Relaxed structures: amorphous Zn39In21Sn21Al19 oxide

A learned potential made each cell by melting and quenching, and DFT then relaxed it at 0 K.

A cell of the glass, with its volume free (Al8In8O58Sn9Zn16), relaxed in r2SCAN+rVV10:
99
Lattice="10.6804 0 0 0 10.6804 0 0 0 10.6804" pbc="T T T"
Sn 5.832 0.181 0.049
O 8.21 6.125 0.108
O 4.793 4.943 0.262
O 9.455 0.502 0.486
O 7.149 3.11 0.462
O 2.712 6.793 0.644
O 2.024 9.439 0.764
Zn 0.649 0.28 0.943
O 0.455 5.997 1.135
Zn 1.227 3.117 1.333
In 5.17 3.17 1.289
O 5.574 7.173 1.288
Zn 8.727 9.446 1.277
O 4.733 9.711 1.318
O 10.012 3.491 1.357
In 8.674 1.964 1.727
In 0.863 7.937 1.743
O 7.015 0.453 1.77
Sn 4.005 5.857 1.864
O 3.05 4.1 2.13
Zn 3.206 10.657 2.096
O 1.719 1.397 2.22
O 10.522 9.644 2.399
Zn 10.354 5.051 2.628
O 7.97 8.272 2.691
O 4.497 1.77 2.887
O 5.582 4.79 2.921
Sn 5.976 8.112 3.013
O 7.362 2.695 3.204
O 8.53 5.466 3.295
Sn 6.219 1.001 3.499
O 4.042 7.101 3.514
O 9.743 1.298 3.61
Al 7.201 4.396 3.589
In 2.683 2.738 3.669
O 0.035 7.131 3.673
Al 8.876 7.147 3.737
O 2.398 9.801 3.673
O 0.766 3.988 3.846
Sn 0.617 0.058 3.949
O 5.585 9.793 4.006
O 6.389 7.024 4.707
Zn 10.313 2.738 4.809
Zn 3.27 8.599 4.814
In 4.944 5.439 4.925
O 1.515 1.624 5.06
Zn 1.665 5.189 5.112
O 3.287 4.066 5.222
O 6.765 4.188 5.281
O 6.561 1.175 5.42
O 8.896 7.601 5.437
O 0.108 9.618 5.571
O 2.268 7.198 5.799
Sn 0.203 7.563 5.834
Zn 5.932 10.052 5.958
Al 7.272 2.686 6.082
O 0.155 5.594 6.236
O 9.041 2.531 6.286
Zn 7.29 7.293 6.446
O 4.262 9.152 6.496
Zn 2.504 2.504 6.564
Zn 9.165 9.758 6.69
O 4.924 5.725 6.963
O 7.319 9.342 7.009
O 6.339 2.811 7.531
O 3.04 0.983 7.706
O 0.877 2.902 7.718
In 3.446 7.057 7.652
Al 9.925 2.226 7.822
Al 5.207 4.167 7.804
O 10.296 8.22 7.799
Zn 0.825 4.837 7.859
Al 3.662 10.087 7.873
O 9.84 0.405 8.063
O 3.616 3.509 8.07
O 7.558 7.025 8.38
O 2.523 8.896 8.56
Zn 6.468 8.767 8.693
O 2.127 6.012 8.756
O 8.916 2.999 9.039
O 6.402 4.566 9.04
In 0.668 9.755 9.038
O 4.847 9.969 9.171
Al 7.146 2.912 9.271
Sn 9.326 7.14 9.341
O 4.978 7.37 9.256
O 6.886 1.159 9.387
Sn 2.727 2.255 9.353
O 10.449 5.492 9.398
Zn 8.531 0.208 9.502
O 1.335 0.92 9.879
Sn 6.291 6.138 10.223
O 7.353 9.394 10.348
O 1.857 3.809 10.36
Al 1.502 5.601 10.369
Zn 9.228 4.352 10.5
In 3.678 8.524 10.528
O 10.194 8.544 10.48
O 4.303 1.72 10.662

A cell of the glass, with its volume free (Al7In9O58Sn9Zn16), relaxed in r2SCAN+rVV10:
99
Lattice="10.7483 0 0 0 10.7483 0 0 0 10.7483" pbc="T T T"
Sn 7.569 2.048 0.265
Zn 3.537 6.143 0.301
Zn 3.5 10.411 0.259
In 0.311 10.562 0.294
In 0.082 2.973 0.528
O 1.927 2.023 0.837
In 3.99 2.72 0.839
Al 5.999 7.985 0.848
O 5.455 6.31 0.881
O 6.106 3.318 0.959
Zn 0.616 6.408 1.233
O 4.637 9.07 1.315
O 8.846 3.115 1.397
Zn 8.568 4.975 1.408
O 9.331 6.744 1.556
O 2.426 6.831 1.719
Zn 8.523 9.845 1.707
O 0.341 4.593 1.818
O 2.053 9.922 1.792
O 7.481 0.742 1.984
O 10.636 0.904 2.088
O 7.086 8.492 2.18
Zn 5.755 4.913 2.288
O 3.953 1.142 2.438
O 4.048 4.103 2.596
Sn 3.112 8.421 2.634
Sn 1.862 1.045 2.687
In 5.64 10.673 2.805
Zn 8.986 1.617 3.079
O 7.397 5.464 3.142
O 9.706 9.001 3.058
Sn 8.46 7.35 3.275
O 1.645 2.707 3.781
In 0.058 4.396 3.814
O 4.52 9.188 3.973
O 9.188 3.229 4.272
O 2.138 7.974 4.329
Sn 3.328 3.765 4.383
Al 10.407 9.885 4.406
O 1.389 10.693 4.416
O 9.765 6.235 4.488
O 6.295 0.465 4.717
O 9.369 0.499 4.683
Zn 7.625 4.277 4.792
O 1.637 4.83 5.099
O 7.735 7.977 5.061
O 4.305 5.344 5.271
O 3.651 2.151 5.519
In 3.033 9.617 5.494
O 6.297 3.151 5.667
Al 5.332 1.523 5.84
Zn 9.415 1.961 5.833
In 2.634 6.516 5.76
O 10.341 8.774 5.831
In 6.229 9.337 5.77
Zn 1.857 1.346 5.955
Sn 9.143 7.022 6.294
Zn 5.832 5.807 6.452
O 7.856 5.392 6.591
O 4.599 10.609 6.557
O 0.471 2.375 6.703
O 3.303 8.053 6.861
Zn 0.848 4.174 6.957
O 5.903 7.609 7.028
O 1.792 10.354 7.071
O 8.57 2.914 7.272
Al 0.211 9.543 7.292
Al 6.714 3.217 7.495
O 10.359 5.726 7.493
O 5.714 1.805 7.586
O 2.154 5.371 7.689
O 6.939 9.908 7.814
O 9.908 10.732 7.938
O 5.616 4.629 8.041
O 8.568 7.769 8.099
O 0.779 8.126 8.152
Zn 10.262 1.816 8.414
Zn 3.758 4.747 8.442
Al 6.831 8.21 8.356
Sn 8.959 4.53 8.541
Sn 2.712 8.825 8.602
Sn 5.407 0.263 8.732
Al 1.093 6.469 8.742
Zn 8.491 10.405 9.142
O 10.635 3.627 9.234
O 7.363 3.238 9.315
O 4.513 9.321 9.277
O 2.671 7.039 9.551
O 1.897 10.14 9.871
O 6.969 0.425 10.058
Zn 6.085 4.722 10.123
O 8.083 5.505 10.096
O 0.072 6.33 10.137
O 6.893 8.104 10.101
O 4.338 1.19 10.177
In 9.025 7.405 10.221
O 9.654 1.352 10.306
O 3.915 4.395 10.301
O 9.371 9.392 10.738

A cell of the glass, with its volume free (Al9In9O59Sn8Zn16), relaxed in r2SCAN+rVV10:
101
Lattice="10.6645 0 0 0 10.6645 0 0 0 10.6645" pbc="T T T"
O 8.802 5.403 0.3
Sn 1.23 8.07 0.311
O 0.306 3.252 0.465
In 5.696 1.818 0.561
O 5.068 3.943 0.639
O 10.085 9.082 0.617
Sn 6.953 4.659 0.66
In 5.806 8.532 0.989
Sn 2.297 2.583 1.05
In 0.291 5.253 1.218
O 6.357 10.604 1.201
In 8.618 7.442 1.347
O 3.799 1.202 1.379
O 2.019 6.588 1.424
O 2.397 9.409 1.383
Zn 9.266 2.68 1.577
Al 10.437 0.103 1.691
O 6.631 6.501 1.652
O 7.513 3.348 2.131
O 1.053 1.373 2.237
O 8.934 0.848 2.257
O 10.151 6.792 2.471
Al 7.48 10.621 2.543
O 4.695 8.116 2.704
O 7.763 8.864 2.669
O 2.557 3.577 2.766
O 10.097 4.1 2.866
Zn 2.836 7.39 2.928
Zn 2.212 10.574 3.014
O 0.333 9.759 3.059
O 5.57 4.204 3.618
In 5.811 6.403 3.64
Zn 0.752 2.903 3.662
Al 7.28 3.82 3.803
Al 3.85 4.048 3.867
Zn 5.149 9.6 3.9
O 6.507 0.296 3.958
O 7.794 5.544 4.099
O 3.732 5.844 4.224
Sn 9.871 5.772 4.19
O 3.493 10.463 4.445
O 1.124 5.338 4.49
O 2.094 8.128 4.588
Zn 7.982 8.77 4.677
Al 10.639 9.347 4.682
O 6.17 8.129 5.008
O 7.976 2.901 5.084
O 9.751 7.8 5.054
O 9.113 10.298 5.25
Zn 7.693 1.029 5.348
O 3.802 2.951 5.311
O 0.313 2.396 5.422
Zn 4.458 1.153 5.738
Sn 2.288 6.392 5.674
Al 2.782 9.431 5.81
O 1.069 9.92 5.964
O 9.589 5.368 6.133
Zn 1.887 3.074 6.223
O 5.791 5.747 6.272
Zn 9.558 3.294 6.438
Al 5.423 7.44 6.444
Zn 7.65 5.31 6.481
O 3.693 7.799 6.558
Zn 4.626 4.264 6.69
Zn 10.41 0.323 6.8
O 6.217 1.094 6.755
O 2.7 4.771 6.862
O 3.827 10.348 6.981
In 9.975 7.424 7.186
O 1.278 6.962 7.353
O 8.065 3.907 7.731
O 1.79 1.97 7.807
O 9.532 1.58 7.913
O 6.12 8.152 7.868
O 9.764 9.31 8.055
O 8.363 6.583 8.155
In 5.545 10.201 8.18
In 7.121 2.242 8.314
O 4.985 3.523 8.425
O 0.069 4.046 8.511
Zn 3.382 7.909 8.597
Zn 3.425 2.311 8.672
In 1.695 5.311 8.751
Al 6.985 7.151 9.036
O 7.271 0.23 9.136
Zn 9.101 4.941 9.063
Sn 0.314 2.145 9.229
O 3.545 6.136 9.245
O 2.049 9.072 9.43
O 4.595 0.978 9.5
O 6.138 5.767 9.718
Sn 8.922 9.979 9.675
Al 4.512 4.73 9.75
O 0.375 6.495 10.036
O 4.643 8.995 9.984
O 2.823 3.784 10.09
O 1.865 1.204 10.252
O 7.339 2.829 10.321
O 7.598 8.301 10.297
Sn 3.243 10.43 10.51
O 9.971 0.808 10.554

A cell of the glass, with its volume free (Al7In9O58Sn9Zn16), relaxed in r2SCAN+rVV10:
99
Lattice="10.7422 0 0 0 10.7422 0 0 0 10.7422" pbc="T T T"
O 7.546 1.893 0.244
O 10.098 0.834 0.393
O 4.073 2.142 0.616
O 6.956 7.045 0.597
O 4.59 8.63 0.755
O 8.204 4.494 0.993
Zn 1.494 8.794 1.003
O 10.304 8.909 0.97
O 2.162 10.688 1.028
Zn 5.928 1.426 1.145
O 7.688 9.478 1.108
Al 4.445 3.887 1.212
O 2.07 6.891 1.18
Sn 9.117 2.536 1.369
Sn 2.132 2.022 1.475
In 8.764 7.667 1.69
Zn 5.171 7.152 1.804
O 2.723 4.006 1.883
In 3.883 10.06 2.094
Zn 10.42 10.697 2.08
O 4.925 5.358 2.284
Zn 1.184 5.636 2.33
O 0.347 2.304 2.429
O 10.04 6.194 2.369
O 5.601 2.974 2.469
In 6.908 4.618 2.624
O 5.62 0.294 2.792
O 8.574 1.045 2.834
Zn 7.381 10.222 2.844
O 3.112 1.317 3.142
O 8.633 3.551 3.344
O 5.599 8.1 3.506
O 2.799 9.142 3.568
Zn 3.581 4.765 3.676
O 8.336 8.685 3.692
O 0.21 10.355 3.806
O 7.538 6.082 3.875
Sn 4.921 1.787 4.085
O 0.824 4.778 4.21
Al 8.372 2.067 4.27
In 9.488 5.377 4.299
Zn 0.487 2.803 4.354
Al 7.028 7.663 4.366
Zn 3.974 8.008 4.563
In 2.096 0.046 4.654
O 3.077 6.312 4.658
O 4.151 3.426 4.927
O 6.768 1.934 4.969
In 10.035 9.016 5.021
O 10.47 7.039 5.346
O 4.11 0.514 5.482
O 9.61 2.213 5.451
O 1.463 1.767 5.685
Sn 1.473 6.204 5.788
O 7.173 7.666 6.104
Zn 2.85 2.971 6.25
O 8.771 4.846 6.287
O 0.963 9.866 6.31
O 4.379 8.494 6.373
O 8.95 10.123 6.385
Zn 6.867 1.636 6.839
Al 4.563 10.165 6.778
In 10.415 0.935 6.878
O 1.707 4.579 6.851
O 6.231 10.525 7.064
O 2.097 7.456 7.275
Sn 7.725 6.116 7.412
Sn 7.593 9.147 7.521
O 5.77 5.527 7.575
Zn 9.142 3.502 7.686
In 4.294 7.02 7.857
O 8.416 1.721 8.1
Sn 1.655 9.333 8.089
O 3.372 10.459 8.115
O 0.199 2.736 8.203
O 3.409 3.032 8.164
O 8.686 7.644 8.28
O 5.87 2.12 8.512
Zn 5.181 3.975 8.602
O 5.91 8.213 8.703
O 0.289 0.053 8.81
Sn 1.759 4.058 8.795
O 8.232 4.896 8.963
O 3.186 5.752 9.22
O 7.874 10.153 9.295
Al 7.188 1.172 9.406
In 3.958 1.332 9.392
Al 0.144 1.735 9.767
O 0.684 5.496 9.761
O 1.781 8.357 9.777
O 5.635 0.202 10.233
O 1.832 2.274 10.163
Al 1.988 6.646 10.177
Zn 9.547 9.91 10.228
Zn 9.65 5.01 10.367
Zn 6.93 5.298 10.421
O 5.29 4.374 10.506
Sn 6.309 9.001 10.49
O 10.198 3.206 10.598

A cell of the glass, with its volume free (Al8In8O56Sn8Zn16), relaxed in r2SCAN+rVV10:
96
Lattice="10.6872 0 0 0 10.6872 0 0 0 10.6872" pbc="T T T"
O 6.661 3.815 0.113
O 2.21 10.565 0.113
O 1.221 4.97 0.284
O 8.035 0.852 0.596
In 4.072 9.765 0.701
Zn 8.541 4.228 0.769
Zn 9.901 8.904 0.799
O 4.139 5.158 0.881
O 1.055 2.689 1.348
O 4.465 7.851 1.351
O 1.612 7.45 1.55
O 6.951 6.58 1.588
O 6.01 10.037 1.641
Sn 5.922 4.635 1.736
Sn 1.467 0.763 1.763
Zn 6.694 1.168 1.936
Al 1.097 4.388 1.989
O 10.502 10.422 2.012
Sn 3.263 6.523 2.126
O 5.448 2.698 2.401
O 9.431 7.943 2.358
Zn 6.106 8.245 2.388
O 3.208 10.573 2.41
O 7.86 4.147 2.601
O 10.534 5.372 2.749
Zn 8.661 6.154 2.752
O 2.455 4.788 3.07
Zn 0.542 7.343 3.233
O 5.119 5.261 3.531
O 7.696 0.7 3.627
O 1.799 1.417 3.736
In 9.449 9.696 3.682
O 2.636 7.165 3.988
Al 3.153 0.316 4.075
In 8.281 2.638 4.167
Sn 4.856 3.078 4.247
O 5.075 8.495 4.208
O 10.298 3.025 4.311
O 7.714 8.684 4.413
O 4.638 1.079 4.605
Zn 10.44 4.905 4.68
In 6.276 10.208 4.749
Al 2.8 5.437 4.812
Zn 5.711 6.646 4.771
O 8.648 5.682 4.882
O 10.406 8.074 4.9
Al 0.633 1.803 4.996
O 10.389 0.264 5.19
Al 3.603 8.196 5.248
O 2.693 9.726 5.158
O 6.523 3.295 5.304
O 3.466 3.811 5.394
O 1.278 5.384 5.691
O 3.93 6.458 5.849
Sn 8.69 7.516 5.856
O 8.533 1.88 6.172
Zn 7.335 4.878 6.181
O 1.619 1.829 6.44
O 6.734 6.721 6.391
Zn 1.626 10.46 6.57
O 6.296 0.017 6.733
Sn 9.247 0.206 6.946
O 4.323 8.65 6.948
O 8.48 9.068 7.127
In 6.808 2.064 7.342
In 3.144 2.987 7.362
In 0.967 6.001 7.586
O 9.653 6.678 7.568
O 4.782 1.795 7.828
In 4.848 6.805 7.789
O 0.165 10.125 7.807
O 7.475 4.023 7.896
Sn 4.603 10.431 7.866
O 4.421 4.728 8.179
O 0.206 4.197 8.278
O 2.644 10.445 8.261
O 8.251 0.899 8.605
Zn 9.08 4.827 8.691
Zn 9.48 8.356 8.694
O 2.426 6.577 8.914
Zn 6.076 4.575 9.187
Al 1.176 10.326 9.339
O 2.616 3.062 9.367
O 6.167 6.592 9.398
O 5.272 9.958 9.659
Zn 3.258 4.9 9.846
O 0.159 1.093 9.865
O 0.338 8.711 9.905
Sn 0.752 3.173 9.954
Al 9.086 1.425 10.057
O 9.431 3.135 10.235
O 8.814 5.836 10.345
O 8.206 8.543 10.288
Zn 1.223 6.993 10.438
Al 7.463 6.941 10.526
Zn 7.028 10.079 10.466

A cell of the glass, with its volume free (Al8In8O58Sn9Zn16), relaxed in r2SCAN+rVV10:
99
Lattice="10.5527 0 0 0 10.5527 0 0 0 10.5527" pbc="T T T"
O 9.733 0.466 0.01
O 2.639 3.736 0.405
O 6.043 7.289 0.415
O 3.19 6.583 0.478
O 1.333 8.8 0.513
O 0.603 6.338 0.643
O 6.864 10.022 0.582
Zn 7.919 1.164 0.759
Zn 7.141 4.641 0.754
O 5.239 4.523 1.018
O 3.957 9.118 1.12
Al 4.478 7.508 1.201
Sn 7.66 8.098 1.396
Sn 4.138 2.866 1.536
O 8.145 3.103 1.482
Zn 10.157 3.107 1.461
O 3.254 1.103 1.696
O 9.463 8.901 1.737
O 8.051 6.089 1.829
In 2.068 5.253 1.89
Zn 10.23 0.248 2.026
O 5.851 1.836 2.015
In 5.152 10.393 2.091
Sn 0.694 8.014 2.26
O 0.557 1.899 2.629
O 8.45 0.752 2.782
O 0.376 4.412 2.848
O 4.897 7.061 2.829
O 3.495 4.124 3.022
Zn 5.215 5.24 2.953
O 6.775 8.988 3.052
O 2.24 7 3.208
Sn 7.349 2.463 3.318
O 0.882 9.713 3.442
In 9.099 5.403 3.484
In 2.295 0.802 3.574
O 10.25 7.108 3.744
O 3.985 9.979 3.942
Al 7.735 10.192 3.921
O 6.385 4.108 3.957
Al 0.221 3.024 4.13
O 8.978 3.244 4.15
O 3.932 1.937 4.544
In 3.951 7.915 4.47
O 6.686 0.932 4.568
Zn 1.206 6.143 4.836
O 1.102 1.765 5.075
O 7.989 6.06 5.076
Zn 10.515 8.974 5.102
O 8.552 9.221 5.112
Zn 3.751 3.687 5.17
O 5.582 6.519 5.413
O 0.215 4.288 5.514
Sn 4.918 0.51 5.557
Al 6.639 4.89 5.572
Sn 7.135 7.843 5.582
O 2.752 5.236 5.694
O 5.624 9.158 5.858
O 0.64 7.435 6.196
O 3.184 7.978 6.419
O 5.251 4.206 6.519
O 7.822 3.911 6.625
O 3.229 0.415 6.84
Al 9.568 3.847 6.753
Zn 4.17 6.011 6.777
O 0.698 9.896 6.808
Sn 1.248 1.229 7
O 5.578 1.401 7.272
Zn 1.563 4.822 7.258
Zn 9.751 6.979 7.346
O 10.034 2.229 7.436
O 7.888 7.347 7.365
Al 1.627 8.431 7.387
O 2.286 2.965 7.662
Zn 4.426 8.636 7.843
O 10.11 5.111 7.898
In 6.532 3.18 8.061
Sn 3.835 1.66 8.372
O 5.037 6.474 8.467
O 6.152 9.043 8.623
O 2.221 5.832 8.777
O 0.368 7.847 8.767
O 2.74 8.614 8.868
Sn 6.838 7.138 9.064
O 1.95 1.016 9.195
Zn 9.374 1.776 9.181
O 4.783 3.235 9.242
O 7.362 1.501 9.309
O 7.532 5.124 9.442
Al 6.279 0.003 9.497
Zn 1.451 2.854 9.692
In 3.964 5.089 9.7
O 4.614 0.502 9.791
In 9.647 5.562 9.919
Al 1.8 7.302 9.889
O 10.226 3.459 10.144
O 8.555 7.651 10.087
Zn 10.07 9.135 10.067
Zn 2.805 10.084 10.38
